Relaxed point defects in W2TeI2 (Cmcm)

Each is one defect in a periodic cell, named by the atoms that it adds and removes. Nearby atoms may have rearranged, and its site needn't be the most stable one. Unless it was free, the lattice is the bulk crystal's, which may come from another functional.

One W vacancy (I24Te12W23, charge -2, atomic moments summing to 1.7 μB), relaxed in r2SCAN+rVV10:
59
Lattice="9.262 -3.6174 0 0 0 13.4424 -9.262 -10.8522 0" pbc="T T T"
W 0.003 -5.542 0.706
I -2.873 -12.746 0.804
I -6.393 -9.129 0.803
I -2.844 -5.445 0.784
I 2.847 -5.431 0.781
W -1.317 -7.801 1.233
W 1.324 -7.797 1.234
W 7.992 -4.151 1.215
W 1.259 -0.532 1.217
Te 0.002 -10.161 1.682
Te -0.006 -2.905 1.738
Te -0.003 -13.641 3.325
I -6.054 -12.092 3.388
I -3.22 -8.533 3.365
I 3.243 -8.526 3.367
Te 0.001 -6.504 3.359
I 6.043 -4.866 3.385
Te 0 -10.108 4.914
Te -0.004 -2.872 4.951
W -1.334 -7.785 5.48
W 1.339 -7.783 5.482
W 7.949 -4.136 5.484
W 1.312 -0.518 5.482
I -2.839 -12.641 5.92
I -6.425 -9.021 5.928
I -2.847 -5.429 5.912
I 2.843 -5.42 5.921
W -0.002 -12.738 6.014
W -0.002 -5.53 5.992
W 0 -8.945 7.431
W -0.001 -1.681 7.442
I -2.841 -9.047 7.506
I 2.839 -9.041 7.517
I 6.414 -5.405 7.527
I 2.842 -1.784 7.534
W -1.338 -6.69 7.944
W 1.33 -6.687 7.946
W -1.344 -13.897 7.959
W -7.925 -10.28 7.96
Te -0.003 -4.35 8.472
Te -0.003 -11.573 8.55
I -3.227 -13.149 10.079
I -6.035 -9.531 10.083
Te -0.001 -7.983 10.073
I -3.246 -5.965 10.068
I 3.235 -5.952 10.067
Te -0.002 -0.711 10.058
Te 0.002 -4.371 11.661
Te 0.003 -11.632 11.785
W -1.326 -13.925 12.228
W -7.94 -10.312 12.229
W -1.334 -6.709 12.202
W 1.337 -6.707 12.204
I 2.835 -9.064 12.647
I 6.414 -5.45 12.63
I 2.828 -1.835 12.637
I -2.829 -9.065 12.656
W 0 -8.983 12.712
W -0.006 -1.703 12.698

One W vacancy (I24Te12W23, charge -4), loosely relaxed in r2SCAN+rVV10:
59
Lattice="9.262 -3.6174 0 0 0 13.4424 -9.262 -10.8522 0" pbc="T T T"
I -6.407 -9.115 0.711
W 0 -5.547 0.706
I -2.851 -5.465 0.787
I 2.856 -5.428 0.783
I -3.005 -12.735 0.877
W 1.118 -0.439 1.118
W -1.301 -7.813 1.247
W 1.322 -7.797 1.253
W 7.91 -4.157 1.264
Te 0.013 -10.173 1.701
Te -0.012 -2.894 1.713
Te -0.078 -13.607 3.348
I -6.12 -12.043 3.295
I -3.229 -8.53 3.381
I 3.255 -8.523 3.378
Te 0.004 -6.475 3.363
I 5.976 -4.887 3.476
Te -0.011 -10.103 4.918
Te -0.022 -2.86 4.921
W -7.974 -11.342 5.436
W -1.318 -7.768 5.482
W 1.334 -7.775 5.481
W 7.934 -4.119 5.52
I -6.429 -9.003 5.871
I -2.831 -5.407 5.931
I 2.848 -5.422 5.93
W -0.019 -12.727 6.034
I -2.85 -12.63 5.996
W 0.009 -5.504 6.001
W 0.008 -8.964 7.436
I 2.876 -1.782 7.45
W 0.045 -1.687 7.42
I -2.826 -9.04 7.511
I 2.845 -9.045 7.514
I 6.434 -5.412 7.59
W -7.902 -10.295 7.926
W -1.322 -13.912 8.015
W -1.311 -6.686 7.956
W 1.326 -6.691 7.954
Te 0.026 -4.343 8.481
Te 0.032 -11.581 8.559
I -5.978 -9.542 9.996
Te -0.018 -0.736 10.031
Te 0.008 -8.009 10.084
I -3.241 -5.969 10.072
I 3.244 -5.966 10.068
I -3.134 -13.161 10.195
Te -0.017 -4.394 11.657
Te 0.049 -11.592 11.769
W -7.925 -10.361 12.122
W -1.322 -6.736 12.209
W 1.333 -6.718 12.214
W -1.208 -13.886 12.429
I 2.807 -1.9 12.439
I 6.396 -5.463 12.606
I -2.803 -9.112 12.671
I 2.867 -9.052 12.67
W 0.028 -9.02 12.74
W -0.035 -1.719 12.664

One W vacancy (I24Te12W23, charge -6), loosely relaxed in r2SCAN+rVV10:
59
Lattice="9.262 -3.6174 0 0 0 13.4424 -9.262 -10.8522 0" pbc="T T T"
I -3.125 -12.717 0.548
W -0.004 -5.542 0.729
I 2.849 -5.494 0.805
I -2.903 -5.423 0.776
W 8.409 -3.42 0.929
I -6.21 -9.246 1.174
W -1.357 -7.766 1.265
W 1.28 -7.809 1.264
W 1.468 -0.82 1.466
Te -0.318 -2.883 1.635
Te -0.082 -10.176 1.681
I 3.231 -8.555 3.388
I -3.232 -8.511 3.43
Te 0.002 -6.468 3.386
Te -0.012 -13.78 3.467
I 3.286 -1.593 3.602
I 5.833 -4.977 3.761
Te 0.036 -10.105 4.922
Te -0.057 -2.897 4.955
W -1.314 -7.775 5.5
W 1.332 -7.758 5.503
W 1.339 -0.611 5.523
W 7.927 -4.165 5.56
I -6.368 -9.084 5.802
I -2.776 -12.598 5.913
I -2.863 -5.416 5.946
W 0.057 -12.772 6.001
W -0.014 -5.508 6.037
I 2.82 -5.407 5.969
W 0.011 -8.944 7.444
I -2.809 -9.052 7.518
I 2.857 -9.026 7.525
W 0.004 -1.687 7.5
I 2.852 -1.845 7.592
I 6.43 -5.39 7.7
W -7.841 -10.281 7.95
W -1.28 -13.88 7.989
W -1.343 -6.686 7.971
W 1.304 -6.673 7.979
Te 0.096 -11.567 8.495
Te -0.036 -4.346 8.533
I -3.306 -12.933 9.836
I -5.799 -9.395 9.781
Te -0.036 -7.976 10.087
I 3.207 -5.972 10.068
I -3.269 -5.914 10.068
Te 0.199 -0.64 10.054
Te -0.1 -11.472 11.662
Te 0.016 -4.359 11.723
W -1.5 -13.861 11.895
I 6.413 -5.516 12.007
W -1.364 -6.678 12.218
W 1.31 -6.721 12.224
I 2.781 -9.11 12.681
I -2.916 -8.986 12.689
W -0.084 -8.961 12.745
I 2.759 -2.022 12.706
W -0.025 -1.55 12.706
W -8.444 -9.981 13.05

One W vacancy (I24Te12W23, charge -1, atomic moments summing to 0.9 μB), loosely relaxed in r2SCAN+rVV10:
59
Lattice="9.262 -3.6174 0 0 0 13.4424 -9.262 -10.8522 0" pbc="T T T"
W 0.001 -5.551 0.708
I -2.773 -12.741 0.787
I -6.503 -9.111 0.766
I -2.842 -5.446 0.791
I 2.842 -5.445 0.788
W -1.322 -7.809 1.227
W 1.32 -7.81 1.225
W 8.001 -4.189 1.247
W 1.235 -0.545 1.236
Te -0.005 -10.173 1.664
Te 0.007 -2.926 1.752
Te -0.009 -13.652 3.348
I -6.065 -12.083 3.375
I -3.227 -8.535 3.358
I 3.231 -8.537 3.36
Te 0 -6.514 3.356
I 6.047 -4.863 3.394
Te 0 -10.11 4.912
Te -0.008 -2.87 4.959
W -1.338 -7.789 5.477
W 1.341 -7.786 5.479
W 7.946 -4.136 5.497
W 1.311 -0.52 5.49
I -2.837 -12.64 5.935
I -6.43 -9.023 5.934
I -2.846 -5.43 5.906
I 2.841 -5.421 5.916
W -0.004 -12.74 6.019
W -0.003 -5.533 5.987
W 0 -8.938 7.433
I -2.841 -9.044 7.508
I 2.84 -9.035 7.516
I 6.416 -5.401 7.536
I 2.842 -1.779 7.537
W -0.001 -1.686 7.451
W -1.342 -6.686 7.94
W 1.334 -6.683 7.942
W -1.335 -13.892 7.971
W -7.932 -10.272 7.968
Te -0.003 -4.351 8.47
Te 0.003 -11.562 8.555
I -3.192 -13.152 10.119
I -6.042 -9.517 10.083
Te -0.003 -7.971 10.067
I -3.245 -5.958 10.065
I 3.233 -5.946 10.068
Te -0.006 -0.754 10.081
Te 0.015 -11.603 11.712
Te 0.001 -4.372 11.661
W -1.254 -13.911 12.221
W -7.971 -10.314 12.184
W -1.341 -6.702 12.2
W 1.337 -6.702 12.2
I -2.844 -9.058 12.65
I 2.833 -9.061 12.635
I 6.423 -5.423 12.641
W -0.005 -8.968 12.693
I 2.841 -1.813 12.66
W 0 -1.728 12.717

One W vacancy (I24Te12W23, charge -3, atomic moments summing to 0.8 μB), relaxed in r2SCAN+rVV10:
59
Lattice="9.262 -3.6174 0 0 0 13.4424 -9.262 -10.8522 0" pbc="T T T"
I -6.411 -9.103 0.72
W -0.005 -5.546 0.703
I -2.85 -5.455 0.782
I 2.847 -5.422 0.783
I -2.948 -12.735 0.91
W -8.116 -11.292 1.122
W -1.313 -7.803 1.245
W 1.327 -7.788 1.251
W 7.896 -4.198 1.277
Te 0.01 -10.156 1.704
Te 0.008 -2.898 1.718
Te -0.073 -13.641 3.328
I -6.114 -12.026 3.29
I -3.229 -8.527 3.374
I 3.246 -8.524 3.378
Te 0 -6.492 3.363
I 5.984 -4.923 3.467
Te -0.012 -10.106 4.922
Te -0.008 -2.877 4.928
W 1.296 -0.508 5.437
W -1.33 -7.777 5.483
W 1.338 -7.784 5.485
W 7.936 -4.15 5.511
I -6.437 -9.006 5.862
I -2.837 -5.417 5.919
I 2.853 -5.428 5.927
I -2.855 -12.657 5.978
W -0.022 -12.745 6.008
W 0.009 -5.522 5.998
W 0.001 -8.948 7.437
W 0.048 -1.693 7.424
I -2.837 -9.039 7.509
I 2.84 -9.048 7.519
I 2.88 -1.781 7.457
I 6.443 -5.424 7.587
W -7.9 -10.292 7.916
W -1.321 -6.683 7.947
W 1.335 -6.69 7.949
W -1.319 -13.919 8
Te 0.022 -11.586 8.526
Te 0.028 -4.349 8.476
I -5.995 -9.534 10.004
Te 0.008 -0.734 10.029
Te 0.008 -7.99 10.082
I -3.242 -5.973 10.066
I 3.24 -5.959 10.073
I -3.144 -13.167 10.188
Te 0.047 -11.567 11.731
Te -0.019 -4.386 11.655
W -7.938 -10.332 12.137
W -1.333 -6.73 12.206
W 1.338 -6.71 12.212
W -1.213 -13.862 12.419
I 2.807 -1.857 12.532
I -2.809 -9.1 12.674
W 0.023 -9.002 12.743
I 2.863 -9.043 12.677
I 6.394 -5.449 12.652
W -0.038 -1.71 12.674

One W vacancy (I24Te12W23, charge -5, atomic moments summing to 0.9 μB), loosely relaxed in r2SCAN+rVV10:
59
Lattice="9.262 -3.6174 0 0 0 13.4424 -9.262 -10.8522 0" pbc="T T T"
I -3.125 -12.724 0.561
W -0.012 -5.536 0.742
I 2.838 -5.478 0.824
I -2.905 -5.426 0.783
W 8.395 -3.449 0.929
I -6.211 -9.268 1.185
W -1.36 -7.77 1.265
W 1.278 -7.807 1.269
W 1.486 -0.846 1.456
Te -0.348 -2.856 1.633
Te -0.081 -10.176 1.679
I 3.223 -8.555 3.389
I -3.232 -8.512 3.432
Te -0.005 -6.475 3.391
Te -0.014 -13.783 3.46
I 3.29 -1.606 3.599
I 5.83 -4.983 3.76
Te 0.034 -10.104 4.926
Te -0.055 -2.906 4.956
W -1.322 -7.778 5.503
W 1.338 -7.763 5.504
W 1.339 -0.618 5.518
W 7.924 -4.172 5.552
I -6.373 -9.094 5.795
I -2.776 -12.604 5.905
I -2.862 -5.418 5.948
W 0.056 -12.775 5.991
W -0.013 -5.512 6.039
I 2.821 -5.41 5.97
W 0.01 -8.942 7.442
I -2.81 -9.053 7.52
I 2.856 -9.029 7.528
W 0.002 -1.68 7.498
I 2.849 -1.844 7.588
I 6.429 -5.383 7.688
W -7.842 -10.281 7.94
W -1.285 -13.876 7.974
W -1.347 -6.684 7.973
W 1.311 -6.674 7.979
Te 0.093 -11.567 8.48
Te -0.03 -4.346 8.529
I -3.296 -12.932 9.839
I -5.802 -9.399 9.765
Te -0.03 -7.966 10.089
I 3.206 -5.97 10.074
I -3.263 -5.913 10.071
Te 0.194 -0.63 10.053
Te -0.071 -11.475 11.656
Te 0.018 -4.356 11.728
W -1.501 -13.843 11.92
I 6.415 -5.495 12.015
W -1.363 -6.672 12.224
W 1.312 -6.712 12.236
I 2.783 -9.101 12.69
I -2.906 -8.989 12.68
W -0.079 -8.955 12.746
I 2.771 -1.99 12.683
W -0.021 -1.555 12.695
W -8.441 -9.979 13.066

One Te vacancy (I24Te11W24, charge -2), relaxed in r2SCAN+rVV10:
59
Lattice="9.262 -3.6174 0 0 0 13.4424 -9.262 -10.8522 0" pbc="T T T"
W -0.002 -12.829 0.719
W 0.01 -5.547 0.715
I -2.836 -12.657 0.762
I -6.431 -9.033 0.762
I 2.857 -5.454 0.786
I -2.832 -5.445 0.793
W -1.326 -7.806 1.239
W 1.339 -7.808 1.239
W 8.007 -4.113 1.166
W 1.255 -0.493 1.167
Te 0.002 -2.882 1.741
Te 0.002 -10.155 1.783
I -6.183 -11.914 3.356
I -3.23 -8.55 3.358
I 3.259 -8.539 3.359
Te 0.009 -6.508 3.356
I 6.181 -4.685 3.358
Te 0 -10.155 4.932
Te 0.003 -2.882 4.972
W -1.326 -7.805 5.472
W 1.341 -7.809 5.476
W 8.008 -4.112 5.547
W 1.259 -0.492 5.546
I 2.857 -5.457 5.932
I -2.835 -5.447 5.917
W -0.002 -12.829 5.993
I -2.839 -12.659 5.954
I -6.429 -9.028 5.954
W 0.008 -5.549 5.999
W 0.002 -8.985 7.416
I -2.837 -9.062 7.495
I 2.841 -9.063 7.514
W 0.003 -1.701 7.493
I 6.41 -5.438 7.626
I 2.855 -1.811 7.629
W -1.332 -6.713 7.942
W 1.332 -6.715 7.948
W -1.346 -13.904 8.003
W -7.919 -10.283 8
Te -0.003 -11.565 8.507
Te 0.002 -4.381 8.484
I -3.238 -13.119 10.08
I -6.004 -9.488 10.073
Te -0.005 -7.989 10.078
I -3.236 -5.976 10.075
I 3.226 -5.991 10.079
Te 0.004 -0.723 10.078
Te -0.001 -11.568 11.649
Te 0.002 -4.382 11.673
W -1.343 -13.906 12.155
W -7.915 -10.285 12.155
W -1.328 -6.714 12.212
W 1.332 -6.715 12.212
I 6.41 -5.442 12.523
I 2.857 -1.814 12.524
I 2.838 -9.065 12.646
I -2.836 -9.064 12.658
W 0.001 -8.987 12.742
W 0.002 -1.703 12.665

One Te vacancy (I24Te11W24, charge -1, atomic moments summing to 0.8 μB), loosely relaxed in r2SCAN+rVV10:
59
Lattice="9.262 -3.6174 0 0 0 13.4424 -9.262 -10.8522 0" pbc="T T T"
W -0.003 -12.821 0.734
W 0.01 -5.55 0.719
I -2.832 -12.656 0.763
I -6.432 -9.035 0.76
I 2.853 -5.457 0.793
I -2.83 -5.449 0.798
W -1.329 -7.811 1.233
W 1.343 -7.814 1.232
W 7.997 -4.112 1.164
W 1.263 -0.492 1.164
Te 0.001 -2.878 1.74
Te 0.001 -10.156 1.773
I -6.185 -11.911 3.355
I -3.225 -8.552 3.357
I 3.248 -8.546 3.36
Te 0.012 -6.522 3.357
I 6.181 -4.687 3.358
Te 0.001 -10.156 4.94
Te 0.002 -2.878 4.973
W -1.329 -7.811 5.478
W 1.345 -7.814 5.482
W 8 -4.113 5.549
W 1.266 -0.494 5.548
I 2.853 -5.457 5.926
I -2.833 -5.45 5.912
W -0.002 -12.823 5.979
I -2.834 -12.659 5.951
I -6.431 -9.035 5.952
W 0.008 -5.552 5.996
W 0.003 -8.967 7.439
I -2.837 -9.057 7.506
I 2.844 -9.054 7.526
W 0.003 -1.701 7.492
I 6.415 -5.442 7.613
I 2.853 -1.809 7.614
W -1.336 -6.706 7.944
W 1.338 -6.707 7.948
W -1.35 -13.908 8.001
W -7.917 -10.286 7.999
Te -0.005 -11.58 8.528
Te 0.001 -4.379 8.481
I -3.235 -13.124 10.077
I -6.009 -9.502 10.073
Te 0 -7.977 10.077
I -3.233 -5.968 10.077
I 3.225 -5.982 10.08
Te 0.002 -0.728 10.078
Te 0 -11.585 11.628
Te 0.002 -4.379 11.677
W -1.348 -13.91 12.157
W -7.914 -10.289 12.156
W -1.332 -6.708 12.211
W 1.338 -6.707 12.212
I 6.415 -5.443 12.545
I 2.852 -1.814 12.543
I -2.836 -9.059 12.646
I 2.84 -9.057 12.633
W 0.002 -8.97 12.714
W 0.002 -1.703 12.665

One interstitial W atom (I24Te12W25, charge +2), relaxed in r2SCAN+rVV10:
61
Lattice="9.262 -3.6174 0 0 0 13.4424 -9.262 -10.8522 0" pbc="T T T"
I -6.357 -9.051 0.545
W -0.047 -12.808 0.656
W -0.035 -5.599 0.75
I -2.875 -12.682 0.76
I -2.873 -5.459 0.809
I 2.817 -5.478 0.827
W -7.904 -11.379 1.138
W 7.834 -4.189 1.058
W -1.386 -7.835 1.218
W 1.307 -7.841 1.231
Te 0.023 -2.92 1.618
Te -0.056 -10.172 1.734
Te 1.038 -13.163 3.35
I -3.279 -8.598 3.353
I 3.182 -8.622 3.359
Te -0.049 -6.579 3.359
I 6.131 -4.938 3.358
I 3.247 -1.456 3.367
W -0.309 -0.876 3.364
Te -0.061 -10.18 4.984
Te 0.012 -2.93 5.103
W -1.39 -7.841 5.495
W 1.307 -7.848 5.485
W 1.361 -0.543 5.58
W 7.827 -4.206 5.668
I -2.879 -5.464 5.905
I 2.815 -5.482 5.897
I -2.883 -12.7 5.957
W -0.04 -5.61 5.972
W -0.052 -12.831 6.055
I -6.358 -9.063 6.166
W -0.031 -8.953 7.456
I 2.811 -9.05 7.537
I -2.861 -9.071 7.552
I 2.815 -1.803 7.632
W -0.027 -1.668 7.55
I 6.354 -5.428 7.742
W 1.311 -6.704 7.944
W -1.382 -6.7 7.951
W -1.401 -13.88 8.062
W -7.954 -10.272 8.053
Te -0.039 -11.566 8.512
Te -0.027 -4.371 8.472
I -3.295 -13.023 10.085
I -6.055 -9.481 10.077
Te -0.025 -7.954 10.077
I -3.26 -5.947 10.078
I 3.177 -5.943 10.081
Te -0.038 -0.706 10.081
Te -0.029 -11.56 11.641
Te -0.022 -4.366 11.689
W -1.396 -13.869 12.1
W -7.954 -10.267 12.106
W -1.373 -6.695 12.208
W 1.314 -6.698 12.219
I 6.358 -5.416 12.43
I 2.817 -1.794 12.535
I -2.857 -9.065 12.602
I 2.813 -9.048 12.623
W -0.031 -1.661 12.615
W -0.029 -8.948 12.699

One interstitial W atom (I24Te12W25, charge +4), relaxed in r2SCAN+rVV10:
61
Lattice="9.262 -3.6174 0 0 0 13.4424 -9.262 -10.8522 0" pbc="T T T"
W -1.27 -3.537 -0.001
W -0.054 -12.791 0.712
I -6.506 -8.875 0.845
W 0.144 -5.554 0.798
I -3.134 -5.474 0.773
I -2.836 -12.84 0.857
I 2.935 -5.663 0.886
W -7.824 -11.296 1.191
W -1.381 -7.708 1.232
W 7.966 -4.353 1.197
W 1.314 -7.949 1.259
Te -0.193 -10.136 1.751
Te 0.417 -2.891 1.899
Te -0.039 -13.791 3.322
I -5.96 -12.002 3.348
I -3.27 -8.438 3.344
I 6.144 -5.161 3.319
I 3.137 -8.759 3.382
Te 0.028 -6.551 3.357
Te -0.133 -10.138 4.962
Te 0.093 -2.92 4.964
W -7.898 -11.376 5.488
W 1.304 -7.865 5.494
W -1.393 -7.77 5.506
W 7.943 -4.243 5.478
I -2.889 -12.78 5.883
I -6.49 -8.976 5.887
I 2.872 -5.543 5.916
I -2.821 -5.384 5.911
W -0.055 -12.784 5.979
W 0.025 -5.578 5.977
I 2.766 -9.106 7.543
I -2.916 -8.954 7.54
W -0.077 -8.932 7.454
I 6.471 -5.477 7.525
W 0.052 -1.669 7.464
I 2.891 -1.699 7.538
W -7.935 -10.229 7.942
W 1.329 -6.724 7.949
W 7.898 -3.093 7.929
W -1.357 -6.624 7.958
Te -0.115 -11.576 8.474
Te 0.067 -4.329 8.475
I -6.088 -9.324 10.046
Te -0.079 -7.934 10.112
I 3.241 -6.081 10.105
I -3.166 -5.72 10.103
I 6.049 -2.426 10.095
Te 0.085 -0.709 10.089
Te 0.346 -4.35 11.541
Te -0.145 -11.577 11.691
W -7.879 -10.138 12.189
W -1.352 -6.525 12.223
W 7.959 -3.16 12.202
W 1.366 -6.785 12.255
I 2.682 -9.2 12.597
I -2.923 -8.881 12.603
I 6.115 -5.316 12.642
W 0.275 -1.71 12.642
I 3.077 -1.539 12.593
W -0.123 -8.919 12.725

One interstitial W atom (I24Te12W25, charge -2), relaxed in r2SCAN+rVV10:
61
Lattice="9.262 -3.6174 0 0 0 13.4424 -9.262 -10.8522 0" pbc="T T T"
I -6.378 -9.06 0.559
W 0.014 -12.763 0.67
W -0.015 -5.581 0.682
I 2.874 -5.509 0.739
I -2.828 -12.689 0.845
I -2.89 -5.417 0.763
W 1.34 -0.537 1.046
W 7.985 -4.165 1.125
W -1.389 -7.779 1.195
W 1.29 -7.815 1.203
Te 0.112 -3.005 1.58
Te -0.087 -10.103 1.741
Te 0.733 -12.913 3.335
I 3.186 -8.597 3.348
I -3.308 -8.529 3.342
Te -0.039 -6.523 3.348
I 6.296 -4.946 3.36
I 3.073 -1.349 3.375
W -0.003 -0.994 3.374
Te -0.089 -10.14 4.97
Te 0.086 -3.026 5.167
W -1.39 -7.811 5.51
W 1.283 -7.845 5.504
W 7.968 -4.204 5.622
W 1.334 -0.591 5.699
I -2.84 -12.719 5.881
I -2.9 -5.45 5.936
W 0.007 -12.816 6.032
W -0.024 -5.619 6.022
I 2.871 -5.537 5.96
I -6.391 -9.11 6.145
W -0.063 -8.973 7.445
I -2.904 -9.078 7.537
I 2.787 -9.104 7.547
I 6.343 -5.423 7.646
W -0.041 -1.727 7.591
I 2.833 -1.816 7.776
W -1.41 -13.888 8.038
W -1.398 -6.719 7.966
W 1.306 -6.744 7.974
W -7.988 -10.278 8.114
Te -0.081 -11.56 8.501
Te -0.033 -4.417 8.499
I -3.31 -13.061 10.09
I -6.059 -9.391 10.073
Te -0.062 -7.987 10.075
I 3.202 -5.994 10.075
I -3.29 -5.931 10.071
Te -0.13 -0.719 10.09
Te -0.084 -11.546 11.641
Te -0.025 -4.383 11.65
W -1.402 -13.875 12.133
W -7.981 -10.255 12.052
W -1.386 -6.696 12.177
W 1.303 -6.723 12.175
I 2.845 -1.781 12.427
I -2.898 -9.05 12.616
I 2.787 -9.082 12.609
I 6.354 -5.404 12.556
W -0.026 -1.7 12.603
W -0.06 -8.955 12.703

One interstitial W atom (I24Te12W25, charge -4, atomic moments summing to 1.7 μB), loosely relaxed in r2SCAN+rVV10:
61
Lattice="9.262 -3.6174 0 0 0 13.4424 -9.262 -10.8522 0" pbc="T T T"
I -3.647 -4.797 0.218
I 2.99 -5.735 0.612
W 0.074 -5.62 0.745
W 0.028 -12.866 0.932
I -6.428 -8.881 0.955
W 1.293 -7.945 1.128
I -2.791 -13.065 1.192
W -1.341 -7.692 1.281
W -7.688 -11.384 1.375
W 8.154 -4.452 1.556
Te -0.192 -10.182 1.707
Te 0.434 -3.071 1.9
I 3.2 -8.68 3.337
I -3.309 -8.296 3.362
Te 0.109 -6.536 3.372
Te 0.198 -13.747 3.539
I -5.817 -12.053 3.57
I 6.188 -5.246 3.581
Te -0.045 -10.149 4.904
Te 0.184 -2.87 5.099
W -1.341 -7.776 5.438
W 1.336 -7.853 5.457
W 8.036 -4.194 5.56
W -7.809 -11.364 5.666
I -2.771 -12.712 5.787
I 2.89 -5.518 5.942
I -2.8 -5.353 5.854
W 0.028 -5.559 5.983
W 0.064 -12.738 6.092
I -6.37 -8.979 6.081
I -2.874 -9.076 7.426
W -0.039 -8.986 7.403
I 2.805 -9.119 7.501
I 6.47 -5.398 7.608
W 0.053 -1.668 7.58
I 2.851 -1.773 7.73
W 1.274 -6.784 7.922
W -1.394 -6.705 7.904
W -1.323 -13.858 7.982
W -7.914 -10.239 8.103
Te -0.013 -4.405 8.477
Te -0.008 -11.538 8.608
I -3.407 -12.77 9.549
I -3.316 -5.872 9.898
Te -0.258 -8.012 10.014
I 3.057 -6.12 9.992
I -6.075 -9.318 10.179
Te -0.023 -0.685 10.19
I 5.78 -4.891 11.709
Te 0.015 -4.307 11.722
Te -0.423 -11.785 11.883
W 1.179 -6.803 12.115
W -7.858 -10.218 12.35
I 2.441 -9.296 12.377
W -1.504 -6.505 12.554
W 8.03 -3.566 12.608
W -0.285 -8.963 12.673
I 3.287 -1.54 12.693
I -3.087 -8.873 12.816
W 0.467 -1.799 12.877
W -1.903 -2.61 13.405

One interstitial W atom (I24Te12W25, charge +1, atomic moments summing to 0.9 μB), relaxed in r2SCAN+rVV10:
61
Lattice="9.262 -3.6174 0 0 0 13.4424 -9.262 -10.8522 0" pbc="T T T"
I -6.352 -9.055 0.536
W -0.046 -12.805 0.652
I -2.875 -12.674 0.749
W -0.034 -5.594 0.735
I -2.873 -5.453 0.801
I 2.821 -5.472 0.808
W -7.91 -11.372 1.121
W 7.854 -4.17 1.053
W -1.383 -7.829 1.215
W 1.308 -7.832 1.228
Te 0.043 -2.927 1.607
Te -0.05 -10.161 1.74
Te 1.012 -13.14 3.347
I -3.281 -8.589 3.35
I 3.191 -8.605 3.358
Te -0.048 -6.564 3.359
I 6.155 -4.905 3.359
I 3.238 -1.45 3.365
W -0.268 -0.896 3.362
Te -0.054 -10.174 4.975
Te 0.03 -2.938 5.121
W -1.387 -7.839 5.495
W 1.305 -7.842 5.486
W 1.352 -0.538 5.6
W 7.848 -4.193 5.678
I -2.882 -5.465 5.91
I 2.818 -5.482 5.911
I -2.884 -12.694 5.971
W -0.041 -5.609 5.986
W -0.052 -12.833 6.058
I -6.356 -9.07 6.176
W -0.034 -8.963 7.449
I -2.865 -9.08 7.545
I 2.81 -9.06 7.535
W -0.033 -1.688 7.557
I 6.345 -5.429 7.735
I 2.819 -1.802 7.654
W 1.309 -6.714 7.949
W -1.385 -6.712 7.952
W -1.409 -13.884 8.069
W -7.964 -10.275 8.064
Te -0.053 -11.565 8.512
Te -0.034 -4.386 8.479
I -3.298 -13.033 10.084
I -6.054 -9.476 10.078
Te -0.03 -7.965 10.078
I -3.267 -5.952 10.077
I 3.18 -5.954 10.078
Te -0.052 -0.717 10.082
Te -0.042 -11.558 11.637
Te -0.029 -4.373 11.684
W -1.401 -13.871 12.095
W -7.962 -10.268 12.096
W -1.375 -6.701 12.203
W 1.311 -6.703 12.212
I 6.35 -5.414 12.441
I 2.821 -1.795 12.519
I -2.858 -9.07 12.605
I 2.813 -9.05 12.624
W -0.035 -1.674 12.613
W -0.029 -8.953 12.705

One interstitial W atom (I24Te12W25, charge +3, atomic moments summing to 0.9 μB), relaxed in r2SCAN+rVV10:
61
Lattice="9.262 -3.6174 0 0 0 13.4424 -9.262 -10.8522 0" pbc="T T T"
W -1.297 -3.529 0.001
W -0.052 -12.795 0.709
I -6.505 -8.876 0.846
I -3.158 -5.493 0.769
W 0.155 -5.546 0.782
I -2.837 -12.841 0.859
I 2.937 -5.668 0.888
W -7.818 -11.3 1.196
W -1.39 -7.699 1.229
W 7.971 -4.355 1.194
W 1.308 -7.948 1.263
Te -0.213 -10.137 1.749
Te 0.414 -2.894 1.895
Te -0.033 -13.794 3.324
I 6.145 -5.158 3.328
I -5.944 -11.995 3.353
I 3.134 -8.76 3.388
I -3.279 -8.445 3.351
Te 0.01 -6.545 3.359
Te -0.134 -10.138 4.959
Te 0.108 -2.916 4.972
W -7.893 -11.371 5.491
W 1.303 -7.863 5.493
W -1.389 -7.769 5.501
W 7.949 -4.24 5.483
I -2.89 -12.78 5.883
I -6.487 -8.97 5.89
I 2.878 -5.544 5.915
I -2.816 -5.381 5.906
W -0.055 -12.783 5.981
W 0.029 -5.573 5.982
I 2.769 -9.112 7.541
I -2.917 -8.955 7.537
W -0.076 -8.935 7.452
I 6.471 -5.482 7.526
W 0.055 -1.676 7.461
I 2.895 -1.7 7.541
W -7.936 -10.231 7.944
W 1.334 -6.73 7.948
W 7.9 -3.098 7.934
W -1.35 -6.629 7.953
Te -0.116 -11.577 8.476
Te 0.086 -4.335 8.472
I -6.091 -9.309 10.039
Te -0.071 -7.932 10.107
I 3.253 -6.081 10.098
I -3.163 -5.722 10.095
I 6.031 -2.443 10.088
Te 0.07 -0.711 10.087
Te 0.346 -4.341 11.55
Te -0.164 -11.576 11.689
W -7.88 -10.139 12.182
W 1.366 -6.777 12.248
W -1.347 -6.527 12.224
W 7.957 -3.17 12.202
I 2.681 -9.195 12.591
I -2.928 -8.877 12.603
I 3.092 -1.531 12.594
W -0.124 -8.916 12.724
I 6.093 -5.303 12.652
W 0.299 -1.717 12.656
